Relaxed point defects in PbCaBi4Nb4O18 (Cm)

Each is one defect in a periodic cell, named by the atoms that it adds and removes. Nearby atoms may have rearranged, and its site needn't be the most stable one. Unless it was free, the lattice is the bulk crystal's, which may come from another functional.

O in place of one Nb atom (Bi16Ca4Nb15O73Pb4, charge -2, atomic moments summing to 0.9 μB), loosely relaxed in r2SCAN:
112
Lattice="-11.0685 0 -0.1305 -5.4998 0 11.0956 -2.7499 12.4864 5.5478" pbc="T T T"
Pb -5.501 0.264 0.271
O -7.296 1.604 1.294
O -1.593 1.591 1.392
O -10.591 0.002 2.384
O -11.433 3.956 2.409
Nb -10.99 2.119 2.551
Ca -8.168 0.049 2.869
Ca -2.637 0.022 2.863
O -4.949 2.599 3.144
Bi -8.103 5.044 3.07
O -5.188 3.9 3.205
Bi -2.508 5.007 3.151
O -3.622 2.301 3.449
O -9.497 2.221 3.69
O -12.326 1.678 3.946
O -6.966 1.569 4.142
O -9.523 6.194 4.238
O -6.711 6.237 4.262
O -12.267 6.278 4.266
O -3.957 6.277 4.331
O -3.076 0.011 5.176
O -13.352 3.93 5.23
O -10.545 8.577 5.217
O -4.983 8.587 5.253
Pb -5.512 0.076 5.407
Nb -13.744 2.081 5.404
Nb -8.185 2.147 5.41
O -7.84 3.998 5.425
Nb -10.987 10.435 5.447
Pb -10.973 0.022 5.48
Nb -5.525 10.395 5.482
Pb -13.793 12.48 5.454
Bi -11.124 4.998 5.832
Bi -13.875 7.518 5.787
Bi -5.591 5.029 5.854
Bi -8.361 7.552 5.926
O -4.451 2.245 6.3
O -10.028 2.168 6.369
O -7.146 10.064 6.433
O -12.693 10.238 6.359
O -12.707 1.623 6.891
O -7.137 1.556 6.928
O -9.904 10.868 6.933
O -4.364 10.872 6.937
O -9.689 6.209 7.036
O -12.444 6.273 7.022
O -4.139 6.248 7.105
O -6.87 6.326 7.096
O -8.702 8.469 7.978
O -14.162 8.554 7.971
O -7.659 12.209 8.041
O -11.4 3.937 8.06
O -5.875 3.917 8.063
Nb -13.716 10.395 8.145
Nb -10.908 2.103 8.158
Nb -5.447 2.065 8.177
Nb -8.146 10.357 8.283
Bi -13.57 4.986 8.58
Bi -7.971 4.985 8.634
Bi -10.77 7.523 8.613
Bi -5.234 7.511 8.669
O -14.917 2.141 9.062
O -9.293 2.168 9.124
O -12.165 10.252 9.198
O -6.611 10.026 9.332
O -12.246 1.643 9.549
O -15.058 10.814 9.491
O -6.672 1.585 9.56
O -9.489 10.75 9.614
O -12.247 6.229 9.81
O -15.01 6.256 9.781
O -9.538 6.181 9.858
O -6.716 6.274 9.858
O -13.343 3.953 10.74
O -7.666 3.927 10.789
O -10.571 8.518 10.83
O -11.418 12.376 10.761
Nb -13.772 2.12 10.918
O -15.977 8.554 10.885
Nb -16.512 10.369 10.945
Nb -8.221 2.102 11.004
Nb -11.029 10.376 11.036
Bi -16.659 5.006 11.325
Bi -11.057 5.04 11.264
Bi -13.868 7.49 11.417
Bi -8.348 7.532 11.467
O -9.872 2.357 11.754
O -15.508 2.261 11.852
O -12.713 10.176 11.957
O -7.126 10.214 11.989
O -15.425 10.902 12.427
O -9.882 10.85 12.473
O -15.116 6.169 12.621
O -12.365 6.187 12.623
O -9.639 6.198 12.622
O -6.864 6.311 12.647
O -13.341 12.458 13.474
O -7.752 12.453 13.492
O -14.178 8.561 13.587
O -8.622 8.554 13.577
Nb -13.723 10.423 13.77
Nb -8.156 10.426 13.781
Ca -16.463 12.484 13.914
Ca -10.955 12.473 13.944
Bi -16.295 7.529 14.164
Bi -10.756 7.529 14.189
O -17.663 10.266 14.699
O -12.109 10.303 14.758
O -14.989 10.856 15.137
O -9.455 10.852 15.14
O -16.885 12.445 16.202
O -11.317 12.477 16.31

O in place of one Nb atom (Bi16Ca4Nb15O73Pb4, charge -4, atomic moments summing to 0.9 μB), loosely relaxed in r2SCAN:
112
Lattice="-11.0685 0 -0.1305 -5.4998 0 11.0956 -2.7499 12.4864 5.5478" pbc="T T T"
Pb -5.494 0.025 -0.038
O -7.126 1.586 1.261
O -1.637 1.525 1.399
O -5.876 3.972 2.421
O -11.412 3.958 2.453
Nb -10.977 2.11 2.55
Nb -5.442 2.135 2.628
Ca -8.178 0.166 2.875
Bi -8.076 4.989 2.955
Bi -2.457 4.961 3.164
O -9.458 2.083 3.527
O -3.841 2.184 3.656
O -12.284 1.589 3.946
O -6.658 1.656 3.928
O -12.267 6.248 4.242
O -9.519 6.233 4.193
O -6.745 6.112 4.29
O -3.974 6.205 4.343
O -13.321 3.877 5.185
O -8.544 4.119 5.219
O -10.475 8.534 5.266
O -5.035 8.533 5.293
Nb -13.772 2.039 5.371
Pb -13.744 12.467 5.447
Pb -10.726 0.258 5.452
Nb -11.005 10.38 5.469
Nb -5.48 10.384 5.479
Pb -5.784 0.179 5.552
Bi -11.054 4.93 5.844
Bi -13.863 7.516 5.818
Bi -8.348 7.508 5.847
Bi -5.507 4.999 5.881
O -7.682 3.818 6.162
O -10.227 2.316 6.4
O -12.681 10.132 6.372
O -7.167 10.187 6.378
O -4.387 2.24 6.45
O -12.732 1.598 6.887
O -9.896 10.861 6.94
O -9.61 6.172 7.028
O -12.429 6.285 7.018
O -4.378 10.848 6.954
O -6.911 1.403 7.129
O -4.108 6.222 7.117
O -6.846 6.28 7.085
O -14.235 8.546 7.931
O -13.294 12.375 7.897
O -7.774 12.423 7.941
O -8.602 8.519 7.972
Nb -10.89 2.164 8.123
O -11.421 4.009 8.148
Nb -5.505 2.098 8.198
O -5.807 3.958 8.189
Nb -13.698 10.395 8.202
Nb -8.163 10.399 8.227
Ca -13.689 0.008 8.368
Ca -5.422 12.466 8.446
Bi -13.548 5.043 8.543
Bi -7.996 5.002 8.594
Bi -10.749 7.551 8.668
Bi -5.251 7.569 8.693
O -14.882 2.037 9.157
O -9.29 2.18 9.182
O -12.151 10.07 9.208
O -6.552 10.253 9.216
O -14.987 10.855 9.532
O -12.264 1.62 9.556
O -9.413 10.676 9.614
O -6.643 1.648 9.738
O -9.5 6.204 9.83
O -15.04 6.267 9.766
O -12.296 6.313 9.809
O -6.721 6.282 9.885
O -16.037 8.609 10.71
O -11.227 12.22 10.654
O -13.375 3.952 10.823
O -10.511 8.462 10.78
O -5.836 12.457 10.762
Nb -13.756 2.122 10.852
O -7.771 3.925 10.939
Nb -16.538 10.459 10.948
Nb -8.199 2.098 11.006
Nb -11.004 10.342 11.05
Bi -16.655 5.036 11.284
Bi -13.896 7.544 11.342
Bi -11.102 5.037 11.362
Bi -8.36 7.523 11.462
O -15.469 2.162 11.854
O -9.921 2.188 11.886
O -12.684 10.147 11.952
O -7.116 10.122 12.016
O -15.418 10.891 12.419
O -15.199 6.247 12.529
O -9.868 10.776 12.519
O -9.667 6.198 12.613
O -12.439 6.301 12.568
O -6.883 6.273 12.664
O -13.302 12.475 13.491
O -8.664 8.493 13.609
O -14.194 8.562 13.552
O -7.684 12.331 13.637
Nb -13.716 10.408 13.72
Nb -8.117 10.386 13.808
Ca -10.938 12.477 13.948
Bi -16.311 7.532 14.155
Bi -10.731 7.482 14.223
O -12.131 10.268 14.745
O -17.652 10.108 14.751
O -15 10.805 15.105
O -9.452 10.775 15.172
O -16.849 12.368 16.244
O -11.317 12.438 16.262

O in place of one Bi atom (Bi15Ca4Nb16O73Pb4, charge -1), loosely relaxed in r2SCAN:
112
Lattice="-11.0685 0 -0.1305 -5.4998 0 11.0956 -2.7499 12.4864 5.5478" pbc="T T T"
Pb -11.007 0.011 -0.047
Pb -5.45 0.024 -0.026
O -7.128 1.644 1.337
O -1.581 1.667 1.44
O -10.586 0 2.388
O -5.054 0.034 2.403
Nb -10.961 2.138 2.628
O -11.361 3.972 2.564
O -5.904 3.954 2.556
Nb -5.426 2.118 2.673
Ca -8.207 0.007 2.831
Ca -2.667 0.007 2.923
Bi -2.416 5.014 3.118
Bi -8.017 4.813 3.242
O -9.352 2.194 3.645
O -3.843 2.168 3.712
O -12.244 1.642 3.993
O -6.723 1.648 4.037
O -12.25 6.304 4.22
O -9.503 6.169 4.327
O -6.721 6.212 4.299
O -3.947 6.254 4.279
O -8.585 0.004 5.176
O -13.323 3.933 5.164
O -10.553 8.58 5.207
O -2.996 0.014 5.295
O -7.772 3.89 5.329
O -5.052 8.586 5.262
Nb -13.763 2.095 5.391
Nb -10.982 10.423 5.395
Nb -8.236 2.028 5.477
Nb -5.464 10.418 5.481
Bi -13.846 7.506 5.731
Bi -11.121 4.995 5.825
Bi -8.309 7.477 5.836
Bi -5.522 4.986 5.871
O -9.91 2.222 6.388
O -12.652 10.281 6.376
O -7.138 10.278 6.426
O -4.38 2.257 6.455
O -12.644 1.648 6.872
O -7.106 1.571 6.94
O -9.86 10.898 6.874
O -4.093 6.233 7.024
O -12.41 6.321 6.979
O -4.331 10.884 6.96
O -9.649 6.22 7.057
O -6.879 6.244 7.055
O -14.149 8.558 7.933
O -5.011 0.009 8.006
O -10.591 0.052 7.951
O -11.347 3.934 7.98
O -5.884 3.919 8.058
O -8.579 8.567 8.05
Nb -10.941 2.096 8.203
Nb -5.418 2.087 8.25
Nb -13.713 10.378 8.16
Nb -8.192 10.402 8.217
Bi -13.595 5.008 8.594
Bi -8.042 4.985 8.584
Bi -10.826 7.481 8.584
Bi -5.233 7.501 8.661
O -14.912 2.202 9.164
O -12.146 10.314 9.226
O -9.36 2.204 9.253
O -6.625 10.405 9.276
O -15.031 10.802 9.527
O -12.251 1.678 9.564
O -6.704 1.654 9.626
O -15.225 6.053 9.623
O -9.497 10.856 9.573
O -12.19 6.199 9.704
O -9.512 6.208 9.832
O -6.802 6.276 9.836
O -14.106 0.028 10.685
O -13.336 3.934 10.743
O -16.284 8.506 10.674
O -8.519 0.043 10.803
O -7.709 3.935 10.832
O -10.501 8.573 10.818
Nb -16.499 10.304 10.92
Nb -13.765 2.108 10.964
Nb -8.203 2.122 11.047
Nb -10.995 10.359 11.006
Pb -13.755 12.456 11.087
Pb -8.156 12.459 11.11
Bi -16.618 5.062 11.152
Bi -11.157 5.031 11.263
Bi -8.344 7.467 11.387
O -15.44 2.26 11.926
O -13.814 6.745 11.926
O -9.888 2.304 11.981
O -12.63 10.246 12.025
O -7.127 10.265 12.023
O -15.353 10.74 12.427
O -9.844 10.891 12.459
O -14.956 6.125 12.591
O -12.628 6.239 12.573
O -9.759 6.247 12.565
O -6.818 6.294 12.612
O -8.652 8.558 13.663
Nb -13.698 10.311 13.756
Nb -8.167 10.387 13.792
Ca -16.443 12.479 13.87
Ca -10.958 12.476 13.976
O -14.061 8.544 14.086
Bi -16.163 7.528 14.185
Bi -10.754 7.528 14.212
O -17.652 10.3 14.708
O -12.094 10.445 14.79
O -15.017 10.933 15.1
O -9.446 10.868 15.171

O in place of one Bi atom (Bi15Ca4Nb16O73Pb4, charge -3), loosely relaxed in r2SCAN:
112
Lattice="-11.0685 0 -0.1305 -5.4998 0 11.0956 -2.7499 12.4864 5.5478" pbc="T T T"
O -7.106 1.654 1.346
O -1.59 1.602 1.409
O -5.021 0.031 2.401
O -10.554 0.053 2.359
O -11.458 3.918 2.371
O -5.795 3.949 2.48
Nb -10.956 2.097 2.608
Nb -5.422 2.121 2.661
Ca -8.186 0.021 2.814
Ca -2.667 0.001 2.91
Bi -2.591 4.991 2.957
Bi -8.163 5.07 3.014
O -3.837 2.162 3.715
O -9.389 2.273 3.662
O -12.253 1.668 3.978
O -6.724 1.664 4.028
O -12.256 7.503 3.966
O -6.739 6.265 4.232
O -3.964 6.284 4.22
O -12.373 6.053 4.255
O -9.445 6.042 4.472
O -8.578 0.036 5.141
O -13.332 3.916 5.232
O -5.027 8.579 5.281
Nb -13.754 2.118 5.388
O -7.702 3.89 5.38
Nb -10.953 10.29 5.435
Nb -8.21 2.096 5.46
Nb -5.453 10.391 5.467
Pb -13.691 12.458 5.47
Pb -8.225 12.472 5.538
Pb -5.406 0.002 5.558
Bi -13.807 7.523 5.607
Bi -8.372 7.424 5.731
Bi -11.002 5.017 5.792
Bi -5.567 4.984 5.829
O -10.469 8.58 5.795
O -4.389 2.237 6.438
O -9.909 2.254 6.394
O -12.692 10.279 6.366
O -7.133 10.257 6.431
O -12.639 1.625 6.877
O -7.103 1.555 6.933
O -9.842 10.983 6.898
O -6.885 6.249 7.013
O -12.345 6.331 6.978
O -4.321 10.869 6.956
O -4.11 6.139 7.089
O -9.609 6.186 7.121
O -4.976 0.005 7.992
O -5.87 3.909 8.028
O -11.335 3.94 8.086
O -14.119 8.551 8.089
O -8.593 8.565 8.131
Nb -13.707 10.356 8.147
Nb -10.941 2.099 8.187
Nb -5.408 2.086 8.239
Nb -8.186 10.385 8.198
Bi -13.541 5.036 8.49
Bi -10.774 7.497 8.535
Bi -8.008 4.997 8.623
Bi -5.23 7.445 8.578
O -9.346 2.132 9.213
O -14.9 2.2 9.155
O -12.12 10.345 9.189
O -6.606 10.374 9.265
O -15.003 10.869 9.513
O -12.236 1.64 9.551
O -6.691 1.632 9.611
O -9.477 10.875 9.578
O -15.027 6.211 9.701
O -9.491 6.231 9.841
O -12.262 6.277 9.775
O -6.713 6.269 9.804
O -14.054 0.045 10.711
O -13.267 3.921 10.739
O -16.094 8.56 10.676
O -7.799 3.894 10.812
O -5.744 12.48 10.815
O -10.54 8.59 10.861
Nb -16.495 10.371 10.918
Nb -13.741 2.102 10.958
Nb -8.207 2.072 11.022
Nb -10.956 10.408 10.985
Pb -13.716 12.478 11.076
Bi -11.114 5.004 11.324
Bi -16.6 4.979 11.365
Bi -13.908 7.44 11.368
Bi -8.305 7.49 11.377
O -15.416 2.282 11.907
O -12.636 10.323 11.938
O -9.891 2.234 11.953
O -7.103 10.269 12.008
O -15.358 10.819 12.413
O -9.837 10.948 12.447
O -15.042 6.035 12.475
O -7.002 6.164 12.539
O -9.666 6.233 12.583
O -12.369 6.28 12.56
O -13.891 8.488 13.537
O -8.715 8.627 13.519
O -13.34 12.483 13.494
Nb -13.701 10.298 13.719
Nb -8.142 10.382 13.79
Ca -16.431 12.455 13.916
Ca -10.966 12.469 13.963
Bi -10.831 7.499 14.091
O -17.683 10.324 14.783
O -12.117 10.354 14.786
O -15.017 10.717 15.127
O -9.457 10.861 15.154
O -11.292 12.484 16.313

O in place of one Bi atom (Bi15Ca4Nb16O73Pb4, charge -5), loosely relaxed in r2SCAN:
112
Lattice="-11.0685 0 -0.1305 -5.4998 0 11.0956 -2.7499 12.4864 5.5478" pbc="T T T"
O -1.592 1.615 1.442
O -7.148 1.651 1.375
O -5.03 0.019 2.361
O -11.419 3.906 2.547
Nb -10.973 2.088 2.625
O -5.789 3.907 2.552
Nb -5.41 2.075 2.669
Bi -8.011 5.002 2.896
Bi -2.439 4.98 3.07
O -9.365 2.123 3.65
O -3.824 2.127 3.691
O -12.241 1.622 3.999
O -6.705 1.606 4.046
O -4.01 6.197 4.198
O -12.318 6.255 4.202
O -9.466 6.123 4.301
O -6.744 6.253 4.274
O -13.358 3.903 5.091
O -2.985 0.041 5.274
O -5.069 8.535 5.337
Nb -13.77 2.058 5.395
O -7.734 3.865 5.356
O -10.515 8.565 5.404
Nb -5.554 10.329 5.357
Nb -10.962 10.358 5.415
Pb -10.98 0.015 5.542
Nb -8.198 2.059 5.454
Pb -13.81 12.422 5.518
Pb -8.18 12.45 5.49
Bi -13.884 7.413 5.63
Bi -8.312 7.45 5.645
Bi -5.569 4.937 5.793
Bi -11.119 5.004 5.763
O -9.891 2.231 6.379
O -4.392 2.233 6.444
O -12.648 10.269 6.406
O -7.153 10.238 6.457
O -7.114 1.539 6.949
O -12.641 1.717 6.889
O -12.413 6.307 6.948
O -9.853 10.913 6.887
O -4.332 10.858 6.945
O -4.076 6.134 6.966
O -9.651 6.19 7.019
O -6.885 6.185 7.011
O -14.154 8.504 7.926
O -13.368 12.463 7.932
O -5.012 0.021 8.016
O -10.538 0.08 7.972
O -11.322 3.941 7.966
O -5.893 3.887 8.014
Nb -13.773 10.314 8.119
Nb -10.917 2.093 8.201
O -8.538 8.541 8.209
Nb -8.163 10.374 8.243
Nb -5.43 2.061 8.253
Ca -13.73 0.08 8.391
Ca -10.979 12.457 8.391
Bi -8.052 4.933 8.519
Bi -10.769 7.478 8.533
Ca -5.419 12.417 8.484
Bi -13.544 5.021 8.597
Bi -5.303 7.434 8.59
O -14.908 2.214 9.159
O -9.333 2.223 9.238
O -12.199 10.304 9.231
O -6.648 10.475 9.327
O -6.692 1.65 9.644
O -12.232 1.712 9.585
O -15.182 6.099 9.623
O -15.037 10.693 9.605
O -9.522 10.87 9.559
O -12.156 6.219 9.703
O -9.463 6.216 9.773
O -6.792 6.186 9.768
O -5.604 8.408 10.629
O -14.1 0.064 10.732
O -8.526 0.024 10.766
O -13.359 3.951 10.796
O -10.494 8.573 10.771
O -11.295 12.449 10.752
O -7.766 3.911 10.852
Nb -13.763 2.093 10.994
Nb -8.209 2.109 11.045
Nb -10.991 10.355 10.984
Nb -16.341 10.171 11.068
Pb -8.102 12.396 11.116
Bi -16.457 5.048 11.221
Bi -8.176 7.452 11.249
Bi -11.089 5.07 11.313
O -15.449 2.265 11.926
O -9.909 2.235 11.95
O -12.601 10.242 12.072
O -6.997 10.322 12.095
O -15.206 9.042 12.377
O -9.794 10.821 12.45
O -15.298 11.315 12.442
O -9.573 6.252 12.498
O -6.775 6.29 12.538
O -15.121 5.986 12.686
O -12.252 6.257 12.68
O -8.512 8.528 13.639
Nb -13.945 10.186 13.592
Nb -8.148 10.334 13.797
Bi -16.06 7.48 13.889
Ca -10.989 12.402 13.942
Bi -10.825 7.42 14.007
O -13.963 8.454 14.393
O -17.68 10.327 14.79
O -12.154 10.4 14.807
O -15.07 10.877 15.074
O -9.454 10.816 15.157

O in place of one Bi atom (Bi15Ca4Nb16O73Pb4, charge -2, atomic moments summing to 0.8 μB), loosely relaxed in r2SCAN:
112
Lattice="-11.0685 0 -0.1305 -5.4998 0 11.0956 -2.7499 12.4864 5.5478" pbc="T T T"
O -7.105 1.664 1.34
O -1.58 1.586 1.404
O -10.555 0.02 2.364
O -5.028 0.022 2.404
O -11.457 3.911 2.362
O -5.783 3.95 2.484
Nb -10.965 2.102 2.601
Nb -5.422 2.12 2.66
Ca -8.175 0.029 2.814
Ca -2.674 0.002 2.911
Bi -2.665 4.959 2.883
Bi -8.16 5.085 3.021
O -3.838 2.15 3.716
O -9.393 2.253 3.655
O -12.183 7.358 3.908
O -12.252 1.653 3.97
O -6.728 1.652 4.024
O -12.146 6.043 4.007
O -6.718 6.271 4.247
O -3.892 6.267 4.225
O -9.429 6.028 4.502
O -8.589 0.02 5.144
O -13.323 3.941 5.186
O -4.991 8.575 5.344
Nb -13.744 2.151 5.373
O -7.685 3.884 5.386
Nb -10.95 10.288 5.426
Pb -13.7 12.47 5.443
Nb -8.206 2.09 5.453
Nb -5.458 10.408 5.479
Pb -8.231 12.474 5.534
Pb -5.398 0.009 5.562
Bi -8.371 7.42 5.749
O -10.473 8.565 5.744
Bi -5.607 4.978 5.83
Bi -13.952 7.57 5.817
Bi -10.988 4.981 5.864
O -4.377 2.245 6.438
O -9.899 2.267 6.393
O -7.134 10.249 6.436
O -12.68 10.299 6.357
O -7.096 1.55 6.921
O -12.631 1.648 6.86
O -12.398 6.302 6.922
O -4.33 10.904 6.949
O -9.844 10.978 6.886
O -6.899 6.242 7.039
O -9.625 6.183 7.149
O -4.139 6.224 7.079
O -10.588 0.016 7.948
O -14.157 8.575 7.925
O -4.976 0.005 8.005
O -5.869 3.919 8.024
O -11.351 3.947 8.075
O -8.624 8.573 8.15
Nb -13.695 10.415 8.143
Nb -10.933 2.093 8.191
Nb -5.404 2.092 8.234
Nb -8.192 10.397 8.205
Bi -13.539 5.009 8.537
Bi -8.023 4.991 8.622
Bi -10.762 7.525 8.574
Bi -5.283 7.484 8.649
O -14.901 2.214 9.15
O -9.344 2.149 9.219
O -12.13 10.305 9.188
O -6.607 10.36 9.265
O -12.231 1.658 9.55
O -14.995 10.83 9.514
O -6.694 1.641 9.606
O -9.484 10.883 9.578
O -15.043 6.226 9.708
O -12.266 6.276 9.766
O -6.743 6.276 9.819
O -9.5 6.237 9.858
O -14.056 0.063 10.687
O -13.278 3.932 10.719
O -16.111 8.555 10.689
O -7.797 3.9 10.841
O -10.533 8.59 10.832
O -5.737 12.469 10.817
Nb -16.504 10.384 10.929
Nb -13.744 2.092 10.956
Nb -8.2 2.08 11.024
Nb -10.953 10.413 10.996
Pb -13.734 12.483 11.087
Bi -11.13 5.01 11.324
Bi -16.606 4.994 11.375
Bi -13.924 7.453 11.394
Bi -8.296 7.488 11.366
O -15.414 2.269 11.91
O -12.638 10.303 11.948
O -9.884 2.223 11.959
O -7.109 10.268 12.013
O -15.355 10.813 12.415
O -15.053 6.046 12.507
O -7.007 6.171 12.539
O -9.836 10.932 12.452
O -9.655 6.221 12.595
O -12.366 6.297 12.566
O -8.685 8.613 13.534
O -13.937 8.48 13.554
Nb -13.699 10.289 13.725
Nb -8.136 10.378 13.801
Ca -16.422 12.467 13.899
Ca -10.956 12.469 13.957
Bi -10.775 7.491 14.124
O -17.666 10.301 14.773
O -12.111 10.327 14.787
O -15.007 10.736 15.126
O -9.453 10.85 15.158
O -11.296 12.476 16.298

O in place of one Bi atom (Bi15Ca4Nb16O73Pb4, charge -4, atomic moments summing to 0.9 μB), loosely relaxed in r2SCAN:
112
Lattice="-11.0685 0 -0.1305 -5.4998 0 11.0956 -2.7499 12.4864 5.5478" pbc="T T T"
O -7.113 1.642 1.349
O -1.596 1.607 1.416
O -10.552 0.077 2.369
O -5.012 0.054 2.408
O -11.466 3.915 2.358
O -5.821 3.941 2.457
Nb -10.951 2.09 2.614
Nb -5.42 2.109 2.664
Bi -2.569 4.967 2.967
Bi -8.152 5.053 3.018
O -3.838 2.192 3.714
O -9.385 2.3 3.662
O -12.247 1.669 3.981
O -6.721 1.663 4.03
O -12.292 7.501 3.963
O -12.323 6.041 4.208
O -6.728 6.251 4.227
O -3.945 6.277 4.223
O -9.434 6.031 4.473
O -8.578 0.058 5.145
O -13.314 3.912 5.209
O -2.99 0.024 5.269
O -5.022 8.565 5.264
Nb -13.757 2.11 5.394
O -7.69 3.887 5.368
Nb -10.955 10.286 5.376
Nb -5.453 10.384 5.406
Nb -8.216 2.09 5.466
Pb -13.701 12.439 5.466
Pb -8.228 12.454 5.522
Bi -13.823 7.524 5.608
Bi -8.378 7.418 5.725
Bi -11.013 5.005 5.787
Bi -5.576 4.964 5.839
O -10.461 8.576 5.756
O -9.912 2.278 6.393
O -4.389 2.264 6.44
O -12.636 10.3 6.436
O -7.06 10.263 6.516
O -12.644 1.633 6.885
O -7.107 1.56 6.939
O -9.807 10.97 6.902
O -6.893 6.241 7.011
O -12.367 6.319 6.956
O -4.286 10.873 6.955
O -4.119 6.137 7.09
O -9.624 6.189 7.115
O -10.583 0.029 7.955
O -4.973 0.033 8.004
O -5.882 3.909 8.022
O -11.354 3.942 8.076
O -14.129 8.54 8.11
O -8.609 8.557 8.148
Nb -13.739 10.352 8.115
Nb -10.936 2.094 8.19
Nb -5.404 2.078 8.248
Nb -8.218 10.383 8.156
Ca -10.942 12.482 8.351
Ca -5.416 12.468 8.439
Bi -13.534 5.023 8.491
Bi -10.774 7.499 8.542
Bi -8.011 4.979 8.618
Bi -5.234 7.438 8.58
O -14.897 2.225 9.158
O -9.343 2.16 9.211
O -12.161 10.371 9.244
O -6.65 10.394 9.334
O -15.003 10.897 9.528
O -12.232 1.64 9.557
O -6.687 1.638 9.618
O -9.477 10.912 9.595
O -15.033 6.199 9.703
O -9.487 6.23 9.837
O -12.261 6.268 9.766
O -6.719 6.26 9.799
O -14.052 0.05 10.709
O -13.26 3.917 10.745
O -16.091 8.545 10.675
O -8.538 0.02 10.768
O -7.793 3.895 10.802
O -10.537 8.582 10.836
Nb -16.496 10.364 10.853
Nb -10.947 10.405 10.937
Nb -13.743 2.093 10.962
Nb -8.211 2.069 11.029
Pb -13.724 12.461 11.073
Pb -8.159 12.473 11.098
Bi -11.123 4.984 11.334
Bi -16.605 4.965 11.362
Bi -13.92 7.436 11.369
Bi -8.306 7.475 11.37
O -15.416 2.291 11.906
O -9.896 2.251 11.948
O -12.565 10.344 12.011
O -7.037 10.287 12.091
O -15.326 10.828 12.406
O -9.801 10.955 12.441
O -15.05 6.028 12.473
O -7.008 6.152 12.527
O -9.671 6.226 12.58
O -12.378 6.271 12.553
O -13.905 8.474 13.545
O -8.73 8.617 13.524
Nb -13.737 10.29 13.673
Nb -8.165 10.379 13.752
Ca -16.433 12.432 13.897
Ca -10.969 12.45 13.946
Bi -10.825 7.49 14.092
O -17.716 10.332 14.826
O -12.164 10.371 14.85
O -15.012 10.76 15.134
O -9.456 10.889 15.164

O in place of one Bi atom (Bi15Ca4Nb16O73Pb4, charge -6, atomic moments summing to 0.9 μB), loosely relaxed in r2SCAN:
112
Lattice="-11.0685 0 -0.1305 -5.4998 0 11.0956 -2.7499 12.4864 5.5478" pbc="T T T"
O -1.594 1.619 1.447
O -7.15 1.654 1.381
O -5.028 0.038 2.368
O -11.422 3.905 2.547
O -5.801 3.907 2.541
Nb -10.969 2.081 2.626
Nb -5.407 2.07 2.671
Bi -8.012 4.991 2.891
Bi -2.432 4.977 3.066
O -9.362 2.135 3.65
O -3.822 2.143 3.694
O -12.241 1.62 4.001
O -6.697 1.61 4.05
O -4.016 6.194 4.188
O -12.331 6.253 4.212
O -9.462 6.114 4.297
O -6.746 6.246 4.263
O -13.352 3.901 5.094
O -2.992 0.048 5.28
O -7.729 3.864 5.342
O -5.076 8.524 5.333
Nb -5.529 10.329 5.343
Nb -13.771 2.057 5.4
O -10.517 8.548 5.385
Nb -10.967 10.343 5.367
Nb -8.202 2.052 5.46
Pb -13.792 12.412 5.504
Pb -8.189 12.408 5.484
Bi -13.886 7.402 5.616
Bi -8.311 7.451 5.617
Bi -5.577 4.928 5.793
Bi -11.117 5.006 5.759
O -9.891 2.245 6.38
O -4.392 2.245 6.446
O -12.596 10.276 6.473
O -7.118 10.251 6.502
O -12.644 1.716 6.893
O -12.413 6.309 6.948
O -9.825 10.911 6.875
O -7.117 1.551 6.96
O -4.067 6.119 6.956
O -9.656 6.198 7.012
O -6.893 6.18 6.997
O -4.322 10.856 6.971
O -14.164 8.491 7.943
O -13.359 12.483 7.935
O -5.014 0.042 8.03
O -10.531 0.088 7.976
O -11.327 3.939 7.965
O -5.898 3.891 8.009
Nb -13.793 10.31 8.092
Nb -10.916 2.087 8.202
O -8.545 8.535 8.232
Nb -8.173 10.369 8.225
Nb -5.425 2.057 8.259
Ca -13.736 0.057 8.38
Ca -10.975 12.436 8.374
Bi -8.044 4.924 8.516
Bi -10.764 7.477 8.528
Ca -5.427 12.409 8.489
Bi -13.54 5.019 8.588
Bi -5.299 7.439 8.588
O -14.902 2.234 9.159
O -9.331 2.231 9.235
O -12.229 10.32 9.296
O -6.671 10.492 9.36
O -12.23 1.708 9.587
O -15.184 6.094 9.617
O -15.02 10.725 9.63
O -9.515 10.888 9.563
O -6.681 1.651 9.653
O -12.155 6.218 9.699
O -9.463 6.21 9.767
O -6.791 6.184 9.761
O -5.6 8.41 10.602
O -14.1 0.08 10.736
O -8.524 0.037 10.773
O -7.76 3.906 10.835
O -13.345 3.953 10.796
O -10.481 8.559 10.783
O -11.278 12.468 10.762
Nb -11.004 10.345 10.934
Nb -13.758 2.092 10.995
Nb -8.214 2.1 11.049
Nb -16.343 10.182 11.042
Pb -8.119 12.377 11.113
Pb -13.73 12.481 11.067
Bi -16.465 5.042 11.217
Bi -8.19 7.446 11.239
Bi -11.099 5.057 11.309
O -15.448 2.279 11.924
O -9.907 2.253 11.952
O -12.578 10.245 12.115
O -6.958 10.33 12.155
O -15.227 9.047 12.374
O -15.277 11.323 12.425
O -9.578 6.244 12.492
O -6.784 6.282 12.529
O -9.773 10.828 12.469
O -15.117 5.986 12.671
O -12.259 6.252 12.668
O -8.526 8.511 13.65
Nb -13.926 10.19 13.571
Nb -8.196 10.327 13.76
Bi -16.03 7.504 13.863
Ca -10.987 12.385 13.932
Bi -10.83 7.414 13.996
O -13.958 8.428 14.373
O -17.735 10.35 14.846
O -12.202 10.41 14.86
O -15.083 10.887 15.068
O -9.473 10.832 15.185
